Relaxed surfaces of LaCuOSe (P4/nmm)

Miller indices refer to the conventional cell with roughly a = 4.1 Å, c = 8.8 Å. A slab's termination, or an adsorbate's site, needn't be the most stable one. Unless it was free, the lattice is the bulk crystal's, which may come from another functional.

A (102) slab (8 Cu, 8 La, 8 O and 8 Se atoms), relaxed in r2SCAN+rVV10:
32
Lattice="4.043 0 0 0 11.9017 0 0 0 26.0232" pbc="T T F"
O 1.011 3.843 7.846
Se 1.011 7.278 8.193
Cu 1.011 9.646 8.412
La 1.011 1.631 8.57
La 3.032 4.766 8.599
Se 3.032 10.93 8.667
O 3.032 2.524 9.32
Cu 3.032 8.26 9.306
Cu 1.011 7.096 10.647
O 1.011 1.186 10.822
Se 1.011 4.657 11.26
La 1.011 10.775 11.431
La 3.032 2.084 11.701
Se 3.032 8.168 11.784
Cu 3.032 5.729 12.269
O 3.032 11.689 12.275
O 1.011 10.283 13.748
Cu 1.011 4.341 13.754
Se 1.011 1.901 14.239
La 1.011 7.985 14.322
La 3.032 11.196 14.593
Se 3.032 5.412 14.763
O 3.032 8.884 15.201
Cu 3.032 2.974 15.376
Cu 1.011 1.809 16.717
O 1.011 7.546 16.703
La 1.011 5.303 17.424
Se 1.011 11.042 17.356
La 3.032 8.438 17.453
Cu 3.032 0.424 17.611
Se 3.032 2.792 17.83
O 3.032 6.227 18.177

A (001) slab (8 Cu, 8 La, 8 O and 8 Se atoms), relaxed in r2SCAN+rVV10:
32
Lattice="5.7176 0 0 0 5.7176 0 0 0 33.1062" pbc="T T F"
Cu 2.859 1.429 8.497
Cu 2.859 4.288 8.497
Se 1.175 0 8.919
Se 4.543 2.859 8.919
La 4.299 0 10.957
La 1.419 2.859 10.957
O 0 1.429 12.193
O 2.859 1.429 12.176
O 0 4.288 12.193
O 2.859 4.288 12.176
La 1.435 0 13.422
La 4.283 2.859 13.422
Se 4.288 0 15.088
Se 1.429 2.859 15.088
Cu 0 1.429 16.554
Cu 2.859 1.429 16.552
Cu 0 4.288 16.554
Cu 2.859 4.288 16.552
Se 1.429 0 18.018
Se 4.288 2.859 18.018
La 4.294 0 19.684
La 1.424 2.859 19.684
O 0 1.429 20.93
O 2.859 1.429 20.913
O 0 4.288 20.93
O 2.859 4.288 20.913
La 1.44 0 22.149
La 4.277 2.859 22.149
Se 4.033 0 24.187
Se 1.684 2.859 24.187
Cu 0 1.429 24.609
Cu 0 4.288 24.609

A (101) slab (6 Cu, 6 La, 6 O and 6 Se atoms), relaxed in r2SCAN+rVV10:
24
Lattice="4.043 0 0 0 9.6236 0 0 0 26.043" pbc="T T F"
Se 1.011 6.197 7.879
O 1.011 2.636 8.426
La 3.032 3.732 8.841
Cu 3.032 6.932 8.861
La 1.011 0.741 9.767
O 3.032 1.811 10.22
Cu 1.011 6.499 10.337
Se 3.032 8.083 10.947
Se 1.011 4.411 11.548
Cu 3.032 5.838 12.01
O 1.011 0.999 12.084
La 3.032 2.122 12.633
La 1.011 8.632 13.41
O 3.032 0.132 13.959
Cu 1.011 4.916 14.033
Se 3.032 6.344 14.495
Se 1.011 2.671 15.096
Cu 3.032 4.256 15.706
O 1.011 8.943 15.823
La 3.032 0.391 16.276
Cu 1.011 3.822 17.182
La 1.011 7.023 17.202
O 3.032 8.119 17.617
Se 3.032 4.557 18.164

A (102) slab (12 Cu, 12 La, 12 O and 12 Se atoms), relaxed in r2SCAN+rVV10 with the first 16 atoms held:
48
Lattice="4.043 0 0 0 11.9017 0 0 0 31.9564" pbc="T T F"
Cu 1.011 4.348 13.753
O 1.011 10.299 13.753
Se 1.011 1.9 14.241
La 1.011 8.018 14.396
La 3.032 11.207 14.594
Se 3.032 5.423 14.748
Cu 3.032 2.975 15.237
O 3.032 8.925 15.237
Cu 1.011 1.601 16.72
O 1.011 7.552 16.72
Se 1.011 11.055 17.208
La 1.011 5.271 17.363
La 3.032 8.46 17.56
Se 3.032 2.676 17.715
Cu 3.032 0.228 18.203
O 3.032 6.179 18.203
O 1.011 3.837 7.84
Se 1.011 7.27 8.201
Cu 1.011 9.638 8.415
La 1.011 1.621 8.554
La 3.032 4.762 8.594
Se 3.032 10.922 8.667
O 3.032 2.51 9.305
Cu 3.032 8.245 9.332
Cu 1.011 7.1 10.661
O 1.011 1.177 10.81
Se 1.011 4.645 11.258
La 1.011 10.764 11.436
La 3.032 2.079 11.674
Se 3.032 8.169 11.802
Cu 3.032 5.739 12.254
O 3.032 11.694 12.275
O 1.011 4.783 19.681
Cu 1.011 10.739 19.703
Se 1.011 8.309 20.155
La 1.011 2.497 20.282
La 3.032 5.713 20.521
Se 3.032 11.833 20.698
O 3.032 3.399 21.147
Cu 3.032 9.377 21.295
Cu 1.011 8.232 22.624
O 1.011 2.066 22.651
Se 1.011 5.556 23.289
La 3.032 2.955 23.402
La 1.011 11.715 23.362
Cu 3.032 6.84 23.541
Se 3.032 9.207 23.756
O 3.032 0.739 24.117
